Relaxed surfaces of Pd13Si2 (P-1)

Miller indices refer to the conventional cell with roughly a = 5.1 Å, b = 6.5 Å, c = 7.5 Å, alpha = 69.2°, beta = 79.2°, gamma = 80.9°. A slab's termination, or an adsorbate's site, needn't be the most stable one. Unless it was free, the lattice is the bulk crystal's, which may come from another functional.

A (023) slab with H added as an adsorbate (1 H, 52 Pd and 8 Si atoms), relaxed in RPBE with the first 30 atoms held:
61
Lattice="5.0956 0 0 0.3431 20.1047 0 0 0 21.7628" pbc="T T F"
Pd 4.073 12.769 5.839
Pd 3.961 0.97 6.063
Pd 1.753 19.833 6.105
Pd 2.776 10.386 6.175
Si 1.896 2.072 6.276
Pd 5.078 3.483 6.285
Pd 0.235 6.356 6.258
Pd 0.245 9.098 6.32
Pd 1.654 17.012 6.343
Pd 4.218 18.301 6.34
Pd 2.43 4.626 6.411
Pd 2.811 7.574 6.401
Pd 1.526 14.106 6.366
Pd 4.051 15.521 6.525
Si 0.708 11.46 6.631
Pd 0.645 1.434 8.273
Pd 3.184 2.618 8.289
Pd 2.246 12.168 8.345
Pd 4.251 5.142 8.391
Pd 4.794 13.387 8.399
Si 2.753 14.638 8.368
Pd 4.616 10.637 8.537
Pd 0.825 18.733 8.497
Pd 3.405 19.951 8.493
Si 1.198 3.98 8.557
Pd 1.994 9.306 8.586
Pd 1.756 6.442 8.7
Pd 0.756 15.942 8.71
Pd 3.235 17.142 8.747
Pd 4.378 7.851 8.786
Pd 5.075 3.021 10.483
Pd 1.454 13.843 10.513
Pd 2.594 4.433 10.565
Pd 3.936 15.042 10.554
Pd 4.818 0.23 10.736
Pd 2.353 1.568 10.669
Si 3.151 6.897 10.705
Pd 1.278 11.033 10.766
Pd 3.861 12.254 10.76
Pd 0.099 5.728 10.878
Si 1.939 16.343 10.899
Pd 4.991 17.591 10.856
Pd 2.443 18.812 10.912
Pd 1.161 8.261 10.967
Pd 3.698 9.454 10.982
Si 3.975 19.484 12.641
Pd 0.647 15.459 12.74
Pd 4.084 1.783 12.945
Pd 1.553 3.31 12.899
Pd 1.902 6.263 12.86
Pd 0.471 12.682 12.914
Pd 3.04 13.969 12.917
Pd 3.181 16.874 12.896
Pd 4.352 7.407 12.958
Si 2.445 8.817 12.979
Pd 1.583 0.489 13.075
Pd 4.088 4.561 13.054
Pd 0.381 9.909 13.197
Pd 2.936 11.154 13.153
Pd 0.644 18.209 13.408
H 5.08 3.202 13.7

A (023) slab with H added as an adsorbate (1 H, 52 Pd and 8 Si atoms), relaxed in RPBE with the first 30 atoms held:
61
Lattice="5.0956 0 0 0.3431 20.1047 0 0 0 21.7628" pbc="T T F"
Pd 4.073 12.769 5.839
Pd 3.961 0.97 6.063
Pd 1.753 19.833 6.105
Pd 2.776 10.386 6.175
Si 1.896 2.072 6.276
Pd 5.078 3.483 6.285
Pd 0.235 6.356 6.258
Pd 0.245 9.098 6.32
Pd 1.654 17.012 6.343
Pd 4.218 18.301 6.34
Pd 2.43 4.626 6.411
Pd 2.811 7.574 6.401
Pd 1.526 14.106 6.366
Pd 4.051 15.521 6.525
Si 0.708 11.46 6.631
Pd 0.645 1.434 8.273
Pd 3.184 2.618 8.289
Pd 2.246 12.168 8.345
Pd 4.251 5.142 8.391
Pd 4.794 13.387 8.399
Si 2.753 14.638 8.368
Pd 4.616 10.637 8.537
Pd 0.825 18.733 8.497
Pd 3.405 19.951 8.493
Si 1.198 3.98 8.557
Pd 1.994 9.306 8.586
Pd 1.756 6.442 8.7
Pd 0.756 15.942 8.71
Pd 3.235 17.142 8.747
Pd 4.378 7.851 8.786
Pd 5.059 3.028 10.474
Pd 1.448 13.845 10.528
Pd 3.931 15.043 10.549
Pd 2.59 4.439 10.559
Pd 4.814 0.242 10.727
Pd 2.344 1.576 10.672
Si 3.15 6.898 10.705
Pd 1.281 11.035 10.774
Pd 3.871 12.255 10.773
Pd 0.099 5.735 10.868
Si 1.939 16.354 10.881
Pd 4.989 17.595 10.868
Pd 2.438 18.826 10.908
Pd 1.163 8.26 10.972
Pd 3.701 9.45 10.987
Si 3.954 19.537 12.635
Pd 0.616 15.487 12.765
Pd 4.089 1.789 12.941
Pd 1.529 3.315 12.856
Pd 1.909 6.249 12.854
Pd 3.043 13.995 12.949
Pd 3.129 16.918 12.895
Pd 4.107 4.525 12.998
Pd 4.36 7.382 12.969
Si 2.456 8.797 12.987
Pd 0.5 12.652 12.957
Pd 1.554 0.511 13.086
Pd 0.388 9.884 13.201
Pd 2.937 11.137 13.158
Pd 0.596 18.244 13.422
H 4.693 14.025 13.582

A (-211) slab (65 Pd and 10 Si atoms), relaxed in r2SCAN:
75
Lattice="7.92 0 0 -1.9274 13.29 0 0 0 23.2483" pbc="T T F"
Pd 6.994 5.429 7.194
Pd 1.231 9.403 7.169
Pd 1.722 6.185 7.347
Pd 4.08 9.66 7.391
Pd 3.153 12.59 7.417
Pd 7.906 0.035 7.507
Pd 2.651 0.78 7.522
Pd -1.118 8.045 7.528
Pd -1.245 10.687 7.531
Pd 7.073 2.752 7.629
Pd 1.974 3.442 7.633
Pd 4.644 4.089 7.614
Pd 4.398 6.862 7.559
Si 4.834 1.683 7.651
Si 0.867 11.697 7.69
Si 0.297 6.929 8.994
Pd 2.588 8.009 9.184
Pd 2.315 10.655 9.253
Pd 6.248 0.965 9.411
Pd 4.836 11.527 9.416
Pd 1.019 1.71 9.54
Pd 0.348 4.547 9.457
Si 5.907 3.693 9.61
Pd 3.086 5.261 9.569
Pd 5.923 6.082 9.641
Pd 5.208 8.8 9.625
Pd -0.494 12.23 9.612
Pd 3.697 2.55 9.697
Pd 0.07 9.242 9.813
Pd 1.933 13.214 9.837
Pd 1.311 6.71 11.178
Si 3.47 12.117 11.248
Pd 7.14 2.642 11.286
Pd 4.094 6.985 11.458
Pd 3.419 9.74 11.53
Pd 5.716 13.246 11.514
Pd 1.792 3.608 11.607
Pd 4.608 4.205 11.641
Pd 6.196 10.551 11.624
Pd 6.677 7.857 11.734
Pd 1.054 11.363 11.718
Pd 2.306 0.828 11.79
Pd -0.74 5.171 11.962
Si 1.003 8.986 12
Pd 5.089 1.103 12.071
Pd 2.54 7.889 13.411
Pd 4.403 11.861 13.435
Pd 0.477 1.731 13.607
Si 0.493 4.12 13.638
Pd 2.703 5.263 13.551
Pd 4.967 8.873 13.637
Pd -0.736 12.303 13.623
Pd 3.314 2.552 13.68
Pd 5.381 6.103 13.709
Pd 6.052 3.266 13.791
Pd 0.152 6.848 13.837
Pd -0.364 9.576 13.832
Pd 2.157 10.448 13.995
Pd 1.884 13.094 14.064
Si 6.103 0.884 14.254
Pd 1.756 3.724 15.634
Pd 4.426 4.371 15.615
Pd -0.673 5.061 15.62
Si 1.566 6.13 15.597
Si 3.606 9.406 15.558
Pd 2.002 0.952 15.689
Pd 3.749 7.033 15.727
Pd 6.414 7.778 15.741
Pd 5.717 10.416 15.718
Pd 5.591 13.058 15.72
Pd 1.319 8.513 15.832
Pd 4.678 1.628 15.901
Pd 0.392 11.443 15.857
Pd 7.326 2.385 16.054
Pd 3.241 11.7 16.079

A (103) slab (65 Pd and 10 Si atoms), relaxed in r2SCAN:
75
Lattice="6.4672 0 0 0.3397 15.5406 0 0 0 25.0972" pbc="T T F"
Pd 4.898 9.905 7.248
Pd 1.103 4.508 7.795
Pd 6.229 7.499 7.75
Pd 3.567 5.658 7.995
Pd 2.707 8.304 8.023
Pd 5.109 3.222 8.094
Si 3.779 13.353 8.059
Pd 4.491 15.464 8.064
Pd 1.589 13.844 8.258
Pd 2.57 2.28 8.356
Pd 5.773 12.348 8.403
Pd 0.172 0.956 8.471
Pd 3 11.253 8.527
Pd 0.662 9.962 8.697
Si 1.572 6.488 8.97
Si 4.72 8.728 9.223
Pd 5.745 5.497 9.51
Pd 2.193 0.15 10.083
Pd 0.576 3.143 10.124
Pd 4.545 1.522 10.174
Pd 6.245 14.454 10.166
Pd 3.497 4.049 10.275
Pd 3.736 13.252 10.398
Pd 5.128 10.63 10.474
Pd 1.178 12.01 10.47
Pd 3.774 7.002 10.555
Pd 6.584 8.027 10.554
Pd 2.6 9.458 10.569
Pd 1.462 5.634 11.111
Si 2.461 2.161 11.261
Si 5.513 4.407 11.614
Pd 0.134 1.017 11.716
Pd 1.73 14.156 12.223
Pd 5.679 12.651 12.275
Pd 4.567 15.207 12.319
Pd 0.627 10.078 12.389
Pd 3.233 11.365 12.395
Pd 4.568 8.895 12.549
Pd 5.904 6.425 12.703
Pd 2.043 7.712 12.708
Pd 4.57 2.583 12.778
Pd 3.458 5.139 12.822
Pd 0.94 3.634 12.874
Pd 2.196 1.232 13.381
Si 3.624 13.383 13.483
Si 6.337 0.088 13.836
Pd 1.207 12.156 13.987
Pd 6.537 8.331 14.528
Pd 2.553 9.763 14.543
Pd 5.363 10.788 14.542
Pd 1.492 5.78 14.627
Pd 4.009 7.159 14.623
Pd 5.401 4.537 14.7
Pd 5.64 13.74 14.822
Pd 4.252 0.727 14.923
Pd 2.892 3.335 14.931
Pd 0.137 2.099 15.014
Pd 2.094 14.647 14.973
Pd 3.392 12.293 15.587
Si 4.417 9.062 15.874
Si 1.098 11.302 16.127
Pd 2.008 7.828 16.401
Pd 2.158 1.293 16.626
Pd 6.137 6.537 16.57
Pd 3.363 5.442 16.694
Pd 6.567 15.51 16.741
Pd 1.081 3.945 16.839
Pd 4.645 2.326 17.034
Si 5.358 4.437 17.038
Pd 4.028 14.567 17.004
Pd 6.43 9.485 17.074
Pd 5.57 12.132 17.102
Pd 2.908 10.29 17.347
Pd 1.567 13.281 17.302
Pd 4.238 7.884 17.849

A (211) slab (65 Pd and 10 Si atoms), relaxed in r2SCAN:
75
Lattice="7.92 0 0 -1.52 11.46 0 0 0 26.1178" pbc="T T F"
Pd -0.762 7.904 7.459
Pd 2.844 1.574 7.721
Pd 0.296 10.442 7.677
Si 5.763 5.611 7.863
Pd 3.606 4.903 7.971
Pd 4.529 7.54 7.986
Pd 5.508 10.065 8.16
Pd 0.145 1.149 8.27
Pd 6.402 3.373 8.477
Pd 1.285 3.583 8.499
Pd 1.966 7.072 8.473
Pd 2.825 9.666 8.567
Pd 5.365 0.732 8.662
Pd -0.179 5.704 8.902
Si 0.511 8.691 9.314
Si 3.084 0.116 9.458
Pd 4.061 2.945 9.767
Pd 6.224 8.051 10.088
Pd -0.655 10.764 10.203
Pd 5.319 5.336 10.331
Pd 1.728 1.847 10.537
Pd 2.447 4.992 10.522
Pd 3.523 7.567 10.637
Pd 6.949 1.438 10.804
Pd 4.57 10.201 10.754
Pd -0.099 4.017 10.942
Pd 0.676 6.971 11.134
Pd 1.827 9.658 11.091
Pd 4.374 0.755 11.315
Si 5.544 3.149 11.583
Si 6.251 6.693 12.063
Pd -0.528 9.215 12.311
Pd 3.208 3.026 12.521
Pd 4.042 5.759 12.705
Pd 2.194 0.238 12.864
Pd 4.908 8.436 12.871
Pd 5.801 11.23 13.009
Pd 0.407 2.399 13.059
Pd 1.414 5.029 13.109
Pd 2.307 7.823 13.247
Pd 6.541 4.561 13.254
Pd 3.173 10.499 13.413
Pd 5.527 1.772 13.597
Pd -0.177 7.043 13.807
Si 0.964 9.566 14.055
Si 3.191 1.649 14.535
Pd 4.361 4.044 14.803
Pd 5.388 6.6 15.027
Pd 6.539 9.287 14.984
Pd 0.914 0.781 15.176
Pd 1.786 3.36 15.314
Pd 2.645 6.057 15.364
Pd 3.692 8.692 15.48
Pd 7.007 2.952 15.58
Pd 4.768 11.266 15.596
Pd 1.896 10.923 15.787
Pd -0.05 5.495 15.915
Pd 0.991 8.207 16.03
Pd 4.674 1.853 16.351
Si 5.651 4.683 16.66
Si 6.704 7.568 16.804
Pd -0.526 10.554 17.216
Pd 3.37 4.067 17.456
Pd 7.45 1.216 17.618
Pd 2.333 1.425 17.641
Pd 4.39 6.593 17.551
Pd 5.249 9.186 17.645
Pd 0.67 3.649 17.848
Pd 1.707 6.194 17.958
Pd 2.686 8.718 18.132
Pd 3.609 11.355 18.147
Si 1.452 10.647 18.255
Pd 5.891 3.224 18.397
Pd 6.919 5.816 18.441
Pd 0.057 8.354 18.658

A (110) slab (39 Pd and 6 Si atoms), relaxed in r2SCAN:
45
Lattice="7.4483 0 0 -1.429 7.405 0 0 0 26.0874" pbc="T T F"
Pd 4.512 0.034 7.352
Pd -0.695 6.123 7.659
Pd 4.204 4.967 7.835
Pd 0.593 3.571 8.116
Pd 5.173 2.516 8.247
Pd 2.231 0.895 8.561
Si 4.842 7.06 8.76
Pd 1.81 5.755 9.043
Si 6.193 4.372 9.275
Pd -0.171 1.504 9.6
Pd 2.931 3.263 9.606
Pd 4.489 0.65 10.12
Pd -0.55 6.458 10.299
Pd 4.209 5.559 10.522
Pd 0.549 3.881 10.945
Pd 5.357 2.982 11.119
Pd 1.969 1.388 11.326
Pd 1.821 6.332 11.794
Pd 6.721 0.595 12.141
Pd 3.037 3.784 12.368
Pd 5.943 5.267 12.503
Pd 4.105 1.247 13.044
Si 6.83 2.83 13.05
Si -0.049 7.069 13.038
Pd 0.838 4.632 13.584
Pd 3.744 6.116 13.719
Pd 1.489 1.9 13.947
Pd 4.961 3.568 14.293
Pd 6.241 1.107 14.762
Pd 1.425 6.917 14.969
Pd 6.232 6.019 15.142
Pd 2.572 4.34 15.565
Pd -0.117 3.441 15.789
Pd 3.721 1.845 15.968
Pd 0.932 0.991 16.487
Pd 3.85 6.637 16.481
Si 0.588 5.527 16.813
Pd 4.971 4.145 17.044
Si 1.94 2.84 17.328
Pd 5.98 1.6 17.526
Pd 1.608 7.383 17.841
Pd 6.188 6.329 17.972
Pd 2.577 4.933 18.252
Pd 0.028 3.777 18.428
Pd 3.698 2.46 18.735

A (101) slab (78 Pd and 12 Si atoms), relaxed in r2SCAN:
90
Lattice="8.2037 0 0 -2.9882 12.5845 0 0 0 27.1012" pbc="T T F"
Pd 0.072 0.341 7.553
Pd 3.956 2.434 7.689
Pd 1.515 6.087 7.706
Pd 2.352 8.702 7.744
Pd -0.154 12.424 7.791
Pd 1.236 2.848 7.947
Pd 5.075 8.728 8.236
Pd -0.364 8.882 8.249
Pd 6.686 2.395 8.258
Si 2.842 4.43 8.721
Si 1.194 10.674 8.717
Pd 5.115 4.583 8.826
Pd 3.508 10.903 8.751
Pd -0.454 4.815 9.018
Pd -2.022 11.013 9.273
Pd 4.936 0.462 9.35
Si 1.517 0.888 9.393
Pd 3.505 6.785 9.434
Si 0.396 7.015 9.557
Pd 6.219 6.834 9.873
Pd 7.498 0.403 10.156
Pd 3.163 2.583 10.221
Pd 1.708 8.916 10.315
Pd 0.355 2.826 10.559
Pd 1.754 5.137 10.744
Pd 5.842 2.684 10.774
Pd 4.41 9.065 10.77
Pd 0.282 11.428 10.771
Pd -1.087 9.155 10.863
Pd 4.44 5.004 11.447
Pd 2.884 11.265 11.522
Pd 1.691 0.834 11.763
Pd -1.025 4.77 11.926
Pd 0.235 7.124 11.905
Pd 4.384 0.913 12.232
Pd 2.937 7.226 12.24
Pd -2.581 11.115 12.165
Pd 5.673 7.363 12.565
Pd 7.11 1.09 12.693
Si 0.444 3.009 12.892
Pd 2.769 3.152 12.875
Pd 1.218 9.454 12.954
Si -1.126 9.353 13.154
Pd 5.445 3.221 13.48
Pd 3.901 9.539 13.508
Pd 1.271 5.336 13.593
Pd -0.274 11.653 13.621
Si 6.298 5.522 13.947
Pd 3.954 5.42 14.148
Pd 2.403 11.723 14.227
Si 4.727 11.866 14.209
Pd 1.05 1.2 14.409
Pd -0.502 7.511 14.536
Pd 3.776 1.377 14.869
Pd -0.452 3.759 14.936
Pd 2.235 7.649 14.861
Pd 4.937 7.751 15.197
Pd -2.008 10.104 15.175
Pd 6.468 1.456 15.338
Pd 2.287 3.61 15.58
Pd 0.731 9.871 15.654
Pd 6.259 5.72 16.239
Pd 4.89 3.447 16.33
Pd 0.762 5.81 16.331
Pd -0.67 12.19 16.327
Pd 3.417 9.738 16.357
Pd 4.817 12.049 16.542
Pd 3.463 5.959 16.786
Pd 0.661 1.887 16.946
Pd 2.008 12.291 16.88
Pd -1.047 8.041 17.228
Si 4.775 7.86 17.544
Si 6.642 1.402 17.708
Pd 1.666 8.09 17.668
Pd 3.224 1.828 17.751
Pd 7.193 3.861 17.828
Pd 5.625 10.06 18.084
Pd 0.057 10.292 18.275
Pd 1.664 3.972 18.35
Si 3.977 4.2 18.384
Si 2.329 10.445 18.38
Pd -1.515 12.48 18.843
Pd 5.535 5.993 18.852
Pd 0.096 6.146 18.865
Pd 3.935 12.027 19.154
Pd 5.325 2.451 19.31
Pd 2.82 6.172 19.357
Pd 3.656 8.788 19.395
Pd 1.216 12.44 19.412
Pd -0.116 1.949 19.548

A (1-10) slab (78 Pd and 12 Si atoms), relaxed in r2SCAN with the first 40 atoms held:
90
Lattice="8.7749 0 0 -3.3203 13.862 0 0 0 25.1621" pbc="T T F"
Pd 1.251 3.117 10.497
Pd 3.978 10.048 10.497
Pd 7.674 1.883 10.564
Pd 1.627 8.814 10.564
Pd 5.34 0.393 10.767
Pd -0.708 7.324 10.767
Pd 3.381 4.601 11.038
Pd 5.732 5.834 10.971
Pd -2.667 11.532 11.038
Pd -0.315 12.765 10.971
Pd 5.481 3.041 11.661
Pd -0.566 9.972 11.661
Pd 2.907 1.529 11.902
Pd 5.634 8.46 11.902
Pd 0.467 0.161 12.033
Pd 3.194 7.092 12.033
Si 7.448 4.503 12.192
Pd 0.921 5.381 12.153
Si 1.4 11.434 12.192
Pd 3.648 12.312 12.153
Pd 0.276 2.729 13.009
Si 2.524 3.607 12.97
Pd 3.003 9.66 13.009
Si 5.251 10.538 12.97
Pd 6.777 1.018 13.129
Pd 0.73 7.949 13.129
Pd 7.065 6.582 13.26
Pd 1.017 13.513 13.26
Pd 4.49 5.069 13.501
Pd -1.557 12 13.501
Pd 6.591 3.51 14.124
Pd 0.543 10.441 14.124
Pd 4.239 2.276 14.191
Pd -1.808 9.207 14.191
Pd 1.905 0.786 14.395
Pd 4.632 7.717 14.395
Pd 2.297 6.227 14.598
Pd 5.024 13.158 14.598
Pd -0.054 4.994 14.665
Pd 2.673 11.925 14.665
Pd 8.657 0.018 7.381
Pd 6.694 4.064 7.42
Pd 0.665 11 7.417
Pd 3.056 12.375 7.533
Pd 0.315 5.393 7.572
Pd 0.199 2.645 8.063
Pd 2.953 9.611 8.093
Pd 6.25 1.27 8.259
Pd 0.172 8.204 8.297
Pd 0.588 13.576 8.449
Pd 4.31 5.015 8.523
Pd 6.621 6.647 8.46
Si 4.786 11.116 8.539
Pd -1.746 11.959 8.497
Si 2.059 4.139 8.566
Pd 3.682 2.354 9.246
Pd 6.399 9.304 9.246
Si 5.865 3.292 9.373
Si -0.185 10.246 9.373
Pd 1.481 0.637 9.501
Pd 4.204 7.567 9.494
Pd 1.793 6.282 9.6
Pd 4.414 13.164 9.738
Pd -0.888 4.631 9.893
Pd 1.842 11.561 9.891
Pd 2.085 3.479 15.269
Pd 4.81 10.411 15.271
Pd 2.237 8.808 15.424
Pd 8.179 1.828 15.562
Pd 5.768 0.543 15.668
Pd -0.285 7.473 15.661
Si 4.107 4.819 15.789
Si -1.939 11.726 15.79
Pd 6.29 5.756 15.916
Pd 0.253 12.669 15.916
Pd 5.661 3.095 16.639
Si -0.863 3.971 16.596
Si 1.865 10.856 16.623
Pd 3.351 1.464 16.702
Pd 6.063 8.397 16.713
Pd -0.377 10.013 16.666
Pd 3.721 6.84 16.903
Pd -2.296 13.768 16.865
Pd 0.997 5.465 17.099
Pd 3.698 12.361 17.07
Pd 0.882 2.717 17.59
Pd 3.595 9.598 17.629
Pd 3.278 4.046 17.742
Pd 5.986 10.973 17.745
Pd 1.315 8.092 17.781

A (-121) slab (65 Pd and 10 Si atoms), relaxed in r2SCAN with the first 27 atoms held:
75
Lattice="9.1984 0 0 -0.8747 9.6494 0 0 0 26.5247" pbc="T T F"
Pd 7.644 6.477 11.11
Pd 0.02 4.09 11.156
Pd 4.457 2.147 11.413
Pd 6.396 0.01 11.535
Pd 0.651 8.139 11.64
Pd 2.654 5.612 11.733
Si 6.828 4.359 11.928
Pd 9.013 1.415 12.111
Pd 5.109 7.045 12.376
Pd 2.08 3.026 12.64
Si 4.265 0.082 12.823
Pd 7.564 8.478 13.018
Pd 0.369 5.951 13.111
Pd 4.697 4.431 13.216
Pd 6.636 2.294 13.338
Pd 1.875 0.35 13.596
Pd 2.574 7.613 13.641
Pd 7.012 5.669 13.898
Pd -0.248 3.533 14.02
Pd 4.081 2.012 14.125
Pd 5.209 9.134 14.218
Si 0.184 7.881 14.414
Pd 2.369 4.938 14.596
Pd 8.539 0.918 14.861
Pd 4.635 6.548 15.126
Si 6.82 3.605 15.308
Pd 1.795 2.352 15.504
Pd 2.89 4.211 7.471
Pd 5.169 5.648 7.832
Pd 9.14 0.548 7.907
Pd 2.613 1.498 7.883
Pd 3.396 8.74 7.971
Pd 0.59 5.709 8.095
Si 7.563 2.371 8.206
Pd 7.643 7.338 8.294
Pd 5.167 2.893 8.506
Pd 0.51 3.08 8.551
Pd 6.504 0.387 8.755
Pd 7.41 4.636 8.891
Pd 0.904 8.336 8.903
Pd 2.976 6.365 9.165
Si 4.201 0.902 9.406
Pd 5.423 7.545 9.688
Pd 2.672 3.601 9.995
Si 0.818 6.211 10.31
Pd 7.799 9.162 10.272
Pd 1.983 0.995 10.527
Pd 5.098 4.908 10.494
Pd 7.082 2.437 10.559
Pd 3.136 8.592 10.803
Pd 2.855 9.566 15.635
Pd -0.1 5.707 15.82
Pd 7.239 7.898 15.761
Pd 6.036 1.549 16.078
Pd 4.352 3.849 16.115
Pd 2.152 7.066 16.325
Pd 0.285 9.27 16.395
Pd 8.682 2.976 16.71
Pd 6.49 5.446 16.671
Pd 4.832 8.47 17.006
Si 3.661 1.749 17.133
Pd 1.808 4.41 17.382
Si -0.364 7.248 17.605
Pd 7.919 0.418 17.658
Pd 4.05 6.076 18.014
Pd 1.595 1.755 18.202
Pd 2.328 9.039 18.261
Pd 6.647 3.064 18.352
Pd 8.437 5.095 18.573
Pd 6.665 7.376 18.65
Pd 5.276 0.891 18.65
Pd 3.939 3.434 18.842
Pd 1.463 6.607 18.93
Si 5.903 5.11 18.956
Pd -0.222 8.928 19.156

A (010) slab (26 Pd and 4 Si atoms), relaxed in r2SCAN:
30
Lattice="5.0112 0 0 -1.3258 7.3293 0 0 0 25.4407" pbc="T T F"
Pd 2.73 1.705 7.372
Pd -0.372 3.777 7.39
Pd 0.653 6.398 7.546
Pd 2.161 4.338 8.407
Si 0.867 2.247 8.537
Pd 3.148 7.267 8.59
Pd 1.812 0.476 9.848
Pd 3.845 2.44 9.765
Pd -0.351 5.15 9.75
Pd 1.257 3.142 10.771
Pd 2.217 5.734 10.787
Si 4.702 0.432 11.02
Pd 2.857 1.48 12.123
Pd 3.912 3.926 12.145
Pd -0.022 6.443 12.306
Pd 0.382 1.684 13.135
Pd 1.459 4.201 13.296
Pd 2.514 6.648 13.317
Si 1.995 0.366 14.42
Pd 3.154 2.394 14.654
Pd -0.897 4.985 14.669
Pd 4.884 0.322 15.593
Pd 0.711 2.977 15.69
Pd 1.526 5.687 15.676
Pd 2.224 0.86 16.85
Si -0.508 5.88 16.904
Pd 3.21 3.789 17.034
Pd -0.293 1.729 17.894
Pd 0.732 4.35 18.051
Pd 2.641 6.423 18.069

A (10-1) slab (39 Pd and 6 Si atoms), relaxed in r2SCAN:
45
Lattice="6.4672 0 0 -3.0163 9.0536 0 0 0 24.7067" pbc="T T F"
Pd 1.736 4.392 7.184
Pd 4.584 1.609 7.385
Pd 3.635 6.548 7.564
Pd -0.627 8.44 7.564
Si -0.149 3.072 7.897
Pd -0.591 5.341 8.092
Pd 1.803 1.912 8.497
Pd 3.337 9.04 8.573
Pd 3.83 3.752 8.793
Pd 1.33 6.97 8.851
Pd 3.784 0.467 9.708
Si 3.386 5.861 9.767
Pd 1.342 4.331 9.901
Pd -1.183 7.385 9.93
Pd -0.646 2.269 10.038
Pd -1.21 4.794 11.003
Pd 2.715 7.888 10.96
Pd 1.277 0.784 11.186
Pd 3.316 2.671 11.238
Si 0.658 6.317 11.221
Pd 2.677 5.253 12.098
Pd 0.342 8.475 12.115
Pd 0.778 3.211 12.353
Pd 5.346 1.17 12.609
Pd -1.803 7.001 12.592
Si 0.897 0.105 13.486
Pd 4.707 3.751 13.469
Pd 0.278 5.638 13.521
Pd 2.765 1.629 13.704
Pd 2.292 7.588 13.746
Pd 2.202 4.153 14.669
Pd 0.214 2.091 14.806
Pd -0.278 8.09 14.777
Si 4.637 0.561 14.94
Pd 4.239 5.955 14.999
Pd 4.193 2.67 15.914
Pd -2.79 8.506 15.856
Pd 1.669 6.436 16.134
Pd -0.247 4.51 16.21
Pd 2.147 1.082 16.614
Si 1.704 3.35 16.81
Pd -0.834 7.036 17.143
Pd 1.372 8.928 17.143
Pd 3.439 4.814 17.322
Pd -0.181 2.03 17.523

A (021) slab (52 Pd and 8 Si atoms), relaxed in r2SCAN with the first 22 atoms held:
60
Lattice="5.0112 0 0 -1.6478 13.8515 0 0 0 26.6364" pbc="T T F"
Pd 3.824 3.664 11.221
Pd 0.231 0.55 11.276
Si 1.916 4.915 11.717
Pd 0.682 7.89 11.729
Si -0.552 10.865 11.741
Pd 2.781 1.379 12.182
Pd 2.551 12.116 12.238
Pd 3.26 8.984 12.537
Pd -0.076 5.458 12.887
Pd 0.377 2.613 13.093
Pd 0.094 12.866 13.14
Pd 2.313 6.562 13.543
Pd 0.947 10.161 13.496
Pd 2.765 3.718 13.749
Pd 4.441 0.192 14.099
Pd 3.502 10.911 14.399
Pd -0.091 7.797 14.455
Pd 2.008 1.286 14.907
Si 0.774 4.26 14.92
Si 1.594 12.163 14.895
Pd 3.877 5.512 15.416
Pd 2.459 8.626 15.36
Pd 0.706 5.553 7.415
Pd 1.724 2.862 7.493
Pd -0.108 9.789 7.508
Pd 2.071 13.329 7.803
Pd 2.409 10.391 7.915
Pd 3.817 7.32 8.17
Pd 1.165 0.501 8.534
Si 0.577 11.78 8.489
Si -0.075 3.715 8.605
Pd 2.947 4.85 8.834
Pd 1.356 7.987 8.939
Pd 3.737 1.818 9.194
Pd -1.369 12.034 9.721
Pd 3.904 9.259 9.97
Pd 0.443 5.662 10.07
Pd 1.334 2.885 10.333
Pd 1.056 13.235 10.391
Pd 1.359 10.375 10.474
Pd 3.07 6.765 10.859
Pd 4.631 2.41 15.777
Pd -0.014 9.792 16.246
Pd -0.317 12.652 16.162
Pd 1.356 6.29 16.303
Pd 2.247 3.513 16.567
Pd 2.149 13.768 16.667
Pd 2.411 10.993 16.915
Pd 3.964 7.358 17.442
Pd 1.333 1.189 17.698
Pd -0.258 4.325 17.803
Si 2.764 5.46 18.032
Pd 1.524 8.675 18.102
Si 0.464 11.247 18.147
Pd 3.884 1.855 18.466
Pd -1.367 12.636 18.721
Pd -1.029 9.698 18.834
Pd 0.965 6.313 19.144
Pd 1.149 13.238 19.128
Pd 1.983 3.623 19.221

A (101) slab (39 Pd and 6 Si atoms), relaxed in r2SCAN with the first 15 atoms held:
45
Lattice="6.4672 0 0 1.8953 7.9818 0 0 0 26.5891" pbc="T T F"
Pd 2.673 5.483 11.414
Pd 1.557 0.14 11.926
Pd 6.035 1.946 12.041
Pd 6.591 4.569 12.25
Pd 7.136 7.257 12.504
Pd 3.976 3.4 12.982
Si 3.567 1.071 13.1
Pd 4.577 6.099 13.34
Pd 1.547 2.369 13.762
Si 2.557 7.397 14.001
Pd 2.148 5.068 14.119
Pd 5.455 1.211 14.597
Pd 6.001 3.899 14.851
Pd 6.556 6.522 15.06
Pd 2.672 0.346 15.175
Pd 6.255 0.308 7.44
Pd 0.89 2.831 7.826
Pd 5.088 4.445 7.784
Pd 5.776 7.084 8.136
Pd 4.175 1.895 8.177
Pd 3.166 6.081 8.622
Si 2.862 3.805 8.811
Pd 1.864 0.653 9.132
Pd 7.205 5.005 9.414
Si 6.185 1.905 9.611
Pd 7.839 7.583 9.984
Pd 4.714 3.74 10.342
Pd 5.198 6.421 10.639
Pd 3.856 1.103 10.785
Pd 1.839 2.91 10.801
Pd 3.486 2.997 15.683
Pd 4.262 5.587 16.313
Pd 2.264 7.399 16.311
Pd 0.922 2.068 16.43
Pd 1.415 4.757 16.766
Pd 4.794 0.908 17.285
Si 6.311 6.577 17.399
Pd 5.411 3.537 17.682
Pd 4.276 7.906 17.993
Pd 2.926 2.576 18.336
Si 3.185 4.889 18.365
Pd 1.743 6.796 18.888
Pd 0.418 1.547 18.962
Pd 5.212 5.712 19.264
Pd 1.047 4.188 19.362
